Relaxed structures from a DFT study of CH2NC adsorbed on N-terminated ε-TaN(10-11)

They can include metastable forms and reference structures, such as a clean host or a free molecule. Learned potentials proposed many of the starting structures, and made any amorphous part.

A slab (C2H2N49Ta48), relaxed in rev-vdW-DF2 with the first 56 atoms held:
101
Lattice="10.7408 0 0 0 10.4199 0 0 0 25" pbc="T T F"
N 3.712 1.023 6
N 9.083 3.628 6
N 3.712 6.233 6
N 9.083 8.838 6
Ta 5.541 0 6.553
Ta 0.17 2.605 6.553
Ta 5.541 5.21 6.553
Ta 0.17 7.815 6.553
Ta 2.224 0 6.961
N 7.594 0.559 6.961
Ta 7.594 2.605 6.961
N 2.224 3.164 6.961
Ta 2.224 5.21 6.961
N 7.594 5.769 6.961
Ta 7.594 7.815 6.961
N 2.224 8.374 6.961
Ta 9.648 0 7.369
Ta 4.277 2.605 7.369
Ta 9.648 5.21 7.369
Ta 4.277 7.815 7.369
N 0.735 1.023 7.922
N 6.106 3.628 7.922
N 0.735 6.233 7.922
N 6.106 8.838 7.922
N 5.292 1.023 8.447
N 10.662 3.628 8.447
N 5.292 6.233 8.447
N 10.662 8.838 8.447
Ta 7.12 0 9
Ta 1.75 2.605 9
Ta 7.12 5.21 9
Ta 1.75 7.815 9
Ta 3.803 0 9.408
N 9.174 0.559 9.408
Ta 9.174 2.605 9.408
N 3.803 3.164 9.408
Ta 3.803 5.21 9.408
N 9.174 5.769 9.408
Ta 9.174 7.815 9.408
N 3.803 8.374 9.408
Ta 0.486 0 9.816
Ta 5.857 2.605 9.816
Ta 0.486 5.21 9.816
Ta 5.857 7.815 9.816
N 2.315 1.023 10.369
N 7.685 3.628 10.369
N 2.315 6.233 10.369
N 7.685 8.838 10.369
N 6.872 1.023 10.894
N 1.501 3.628 10.894
N 6.872 6.233 10.894
N 1.501 8.838 10.894
Ta 8.7 0 11.447
Ta 3.33 2.605 11.447
Ta 8.7 5.21 11.447
Ta 3.33 7.815 11.447
Ta 0.019 2.601 11.849
Ta 5.393 5.188 11.844
Ta 0.009 7.815 11.836
Ta 5.377 -0.001 11.864
N 0.016 0.56 11.855
N 5.378 3.148 11.858
N 0.018 5.772 11.86
N 5.379 8.371 11.853
Ta 2.074 0.007 12.282
Ta 7.434 2.6 12.261
Ta 2.081 5.209 12.272
Ta 7.436 7.816 12.27
N 3.887 1.037 12.807
N 9.269 3.633 12.796
N 3.919 6.226 12.804
N 9.28 8.841 12.794
N 8.415 1.005 13.331
N 8.418 6.209 13.339
N 3.053 8.788 13.295
N 3.06 3.603 13.385
Ta 10.36 0.025 13.94
Ta 4.983 2.567 13.937
Ta 10.367 5.257 13.931
Ta 4.992 7.809 13.9
Ta 6.855 5.192 14.238
Ta 6.857 0.01 14.268
N 1.615 0.617 14.315
Ta 1.462 2.613 14.255
N 6.995 3.17 14.314
N 1.628 5.783 14.286
N 7.006 8.42 14.317
Ta 1.557 7.861 14.419
Ta 9.088 2.642 14.589
Ta 9.116 7.864 14.596
Ta 3.674 5.256 14.697
Ta 3.664 10.288 14.702
N 5.418 6.197 15.11
N 5.364 0.928 15.161
N 10.718 3.594 15.162
N 10.712 8.834 15.193
C 3.33 8.637 15.892
N 2.819 7.425 16.066
C 3.142 6.202 16.717
H 2.235 5.746 17.136
H 3.958 6.295 17.442

A slab (C2H2N49Ta48), relaxed in rev-vdW-DF2 with the first 56 atoms held:
101
Lattice="10.7408 0 0 0 10.4199 0 0 0 25" pbc="T T F"
N 3.712 1.023 6
N 9.083 3.628 6
N 3.712 6.233 6
N 9.083 8.838 6
Ta 5.541 0 6.553
Ta 0.17 2.605 6.553
Ta 5.541 5.21 6.553
Ta 0.17 7.815 6.553
Ta 2.224 0 6.961
N 7.594 0.559 6.961
Ta 7.594 2.605 6.961
N 2.224 3.164 6.961
Ta 2.224 5.21 6.961
N 7.594 5.769 6.961
Ta 7.594 7.815 6.961
N 2.224 8.374 6.961
Ta 9.648 0 7.369
Ta 4.277 2.605 7.369
Ta 9.648 5.21 7.369
Ta 4.277 7.815 7.369
N 0.735 1.023 7.922
N 6.106 3.628 7.922
N 0.735 6.233 7.922
N 6.106 8.838 7.922
N 5.292 1.023 8.447
N 10.662 3.628 8.447
N 5.292 6.233 8.447
N 10.662 8.838 8.447
Ta 7.12 0 9
Ta 1.75 2.605 9
Ta 7.12 5.21 9
Ta 1.75 7.815 9
Ta 3.803 0 9.408
N 9.174 0.559 9.408
Ta 9.174 2.605 9.408
N 3.803 3.164 9.408
Ta 3.803 5.21 9.408
N 9.174 5.769 9.408
Ta 9.174 7.815 9.408
N 3.803 8.374 9.408
Ta 0.486 0 9.816
Ta 5.857 2.605 9.816
Ta 0.486 5.21 9.816
Ta 5.857 7.815 9.816
N 2.315 1.023 10.369
N 7.685 3.628 10.369
N 2.315 6.233 10.369
N 7.685 8.838 10.369
N 6.872 1.023 10.894
N 1.501 3.628 10.894
N 6.872 6.233 10.894
N 1.501 8.838 10.894
Ta 8.7 0 11.447
Ta 3.33 2.605 11.447
Ta 8.7 5.21 11.447
Ta 3.33 7.815 11.447
Ta 0.013 2.605 11.843
Ta 5.397 5.187 11.846
N 0.012 0.561 11.85
N 5.382 3.146 11.857
N 0.012 5.771 11.863
Ta 0.021 7.808 11.853
N 5.38 8.369 11.869
Ta 5.386 10.408 11.853
Ta 2.068 0.016 12.253
Ta 7.439 2.595 12.257
Ta 2.068 5.213 12.276
Ta 7.428 7.812 12.274
N 3.884 1.025 12.808
N 9.271 3.632 12.793
N 3.923 6.217 12.821
N 9.275 8.835 12.799
N 8.416 1.001 13.325
N 3.045 3.604 13.316
N 8.423 6.214 13.332
N 3.009 8.831 13.303
Ta 10.35 0.022 13.936
Ta 4.973 2.579 13.923
Ta 10.353 5.255 13.94
Ta 4.951 7.78 13.995
N 1.584 0.642 14.244
Ta 6.901 5.153 14.248
Ta 1.473 2.635 14.256
N 7 3.144 14.312
N 6.993 8.396 14.331
Ta 6.862 10.414 14.255
N 1.663 5.812 14.365
Ta 1.559 7.836 14.414
Ta 9.092 2.637 14.59
Ta 3.75 5.151 14.602
Ta 9.106 7.862 14.608
Ta 3.619 10.404 14.704
N 5.356 0.92 15.134
N 10.723 3.598 15.163
N 5.416 6.048 15.152
N 10.69 8.837 15.188
C 3.794 8.257 15.639
N 2.684 8.813 16.098
C 2.696 10.085 16.747
H 1.697 0.023 17
H 3.456 10.174 17.532

A slab (C2H2N49Ta48), relaxed in rev-vdW-DF2 with the first 56 atoms held:
101
Lattice="10.7408 0 0 0 10.4199 0 0 0 25" pbc="T T F"
N 3.712 1.023 6
N 9.083 3.628 6
N 3.712 6.233 6
N 9.083 8.838 6
Ta 5.541 0 6.553
Ta 0.17 2.605 6.553
Ta 5.541 5.21 6.553
Ta 0.17 7.815 6.553
Ta 2.224 0 6.961
N 7.594 0.559 6.961
Ta 7.594 2.605 6.961
N 2.224 3.164 6.961
Ta 2.224 5.21 6.961
N 7.594 5.769 6.961
Ta 7.594 7.815 6.961
N 2.224 8.374 6.961
Ta 9.648 0 7.369
Ta 4.277 2.605 7.369
Ta 9.648 5.21 7.369
Ta 4.277 7.815 7.369
N 0.735 1.023 7.922
N 6.106 3.628 7.922
N 0.735 6.233 7.922
N 6.106 8.838 7.922
N 5.292 1.023 8.447
N 10.662 3.628 8.447
N 5.292 6.233 8.447
N 10.662 8.838 8.447
Ta 7.12 0 9
Ta 1.75 2.605 9
Ta 7.12 5.21 9
Ta 1.75 7.815 9
Ta 3.803 0 9.408
N 9.174 0.559 9.408
Ta 9.174 2.605 9.408
N 3.803 3.164 9.408
Ta 3.803 5.21 9.408
N 9.174 5.769 9.408
Ta 9.174 7.815 9.408
N 3.803 8.374 9.408
Ta 0.486 0 9.816
Ta 5.857 2.605 9.816
Ta 0.486 5.21 9.816
Ta 5.857 7.815 9.816
N 2.315 1.023 10.369
N 7.685 3.628 10.369
N 2.315 6.233 10.369
N 7.685 8.838 10.369
N 6.872 1.023 10.894
N 1.501 3.628 10.894
N 6.872 6.233 10.894
N 1.501 8.838 10.894
Ta 8.7 0 11.447
Ta 3.33 2.605 11.447
Ta 8.7 5.21 11.447
Ta 3.33 7.815 11.447
N 0.009 0.552 11.847
Ta 0 2.594 11.823
Ta 0.021 7.803 11.849
N 5.382 8.361 11.849
Ta 5.397 10.399 11.844
N 5.371 3.162 11.874
Ta 5.382 5.205 11.861
N 0.016 5.761 11.854
Ta 7.427 2.608 12.274
Ta 2.08 5.224 12.272
Ta 7.442 7.803 12.254
Ta 2.076 10.404 12.264
N 3.933 1.017 12.823
N 9.283 3.621 12.791
N 3.889 6.25 12.792
N 9.268 8.832 12.789
N 8.409 1.008 13.327
N 3.032 3.625 13.34
N 8.44 6.21 13.317
N 3.061 8.827 13.394
Ta 10.316 0.02 13.915
Ta 10.378 5.215 13.934
Ta 4.987 7.775 13.912
Ta 4.993 2.621 13.998
Ta 6.893 5.226 14.244
Ta 6.895 10.353 14.233
N 1.565 0.554 14.257
Ta 1.51 2.553 14.304
N 7.025 3.222 14.33
N 1.637 5.822 14.318
Ta 1.481 7.824 14.263
N 7.005 8.329 14.313
Ta 9.109 2.644 14.606
Ta 9.098 7.833 14.589
Ta 3.676 0.174 14.683
Ta 3.692 5.157 14.704
N 5.503 0.905 15.131
N 5.392 6.158 15.123
N 0 3.571 15.171
N 10.729 8.8 15.151
C 3.259 2.204 15.55
N 4.142 3.209 15.904
C 3.707 4.289 16.757
H 2.804 4.035 17.321
H 4.514 4.715 17.363
